Relaxed crystal structures

LaAsO4 (P21/c), relaxed in r2SCAN+rVV10:
{"group": "P2_1/c", "cell": {"a": 6.751, "b": 7.201, "c": 8.423, "beta": 126.46}, "sites": [["La", "4e", 0.1798, 0.1551, 0.2812], ["As", "4e", 0.3108, 0.6641, 0.196], ["O", "4e", 0.1062, 0.6586, 0.6103], ["O", "4e", 0.1815, 0.002, 0.7484], ["O", "4e", 0.3403, 0.6108, 0.0154], ["O", "4e", 0.3957, 0.2153, 0.1189]]}

SbO(AsO4) (C2/c), relaxed in r2SCAN+rVV10:
{"group": "C2/c", "cell": {"a": 6.683, "b": 8.538, "c": 7.108, "beta": 114.18}, "sites": [["Sb", "4b", 0, 0.5, 0], ["As", "4e", 0, 0.1793, 0.25], ["O", "8f", 0.1895, 0.0662, 0.4285], ["O", "8f", 0.1157, 0.2918, 0.1262], ["O", "4e", 0, 0.5841, 0.25]]}

SbO(AsO4) (Pnma), relaxed in r2SCAN+rVV10:
{"group": "Pnma", "cell": {"a": 7.31, "b": 6.562, "c": 7.559}, "sites": [["Sb", "4c", 0.3782, 0.25, 0.2474], ["As", "4c", 0.8709, 0.75, 0.1291], ["O", "4c", 0.1288, 0.25, 0.3239], ["O", "4c", 0.6772, 0.75, 0.0096], ["O", "4c", 0.0648, 0.75, 0.0066], ["O", "8d", 0.8751, 0.5521, 0.2686]]}

GaAsO4 (P3121), relaxed in r2SCAN+rVV10:
{"group": "P3_121", "cell": {"a": 4.929, "c": 11.384}, "sites": [["Ga", "3a", 0.4472, 0, "1/3"], ["As", "3b", 0.4442, 0, "5/6"], ["O", "6c", 0.3944, 0.3237, 0.3817], ["O", "6c", 0.3915, 0.3011, 0.87]]}
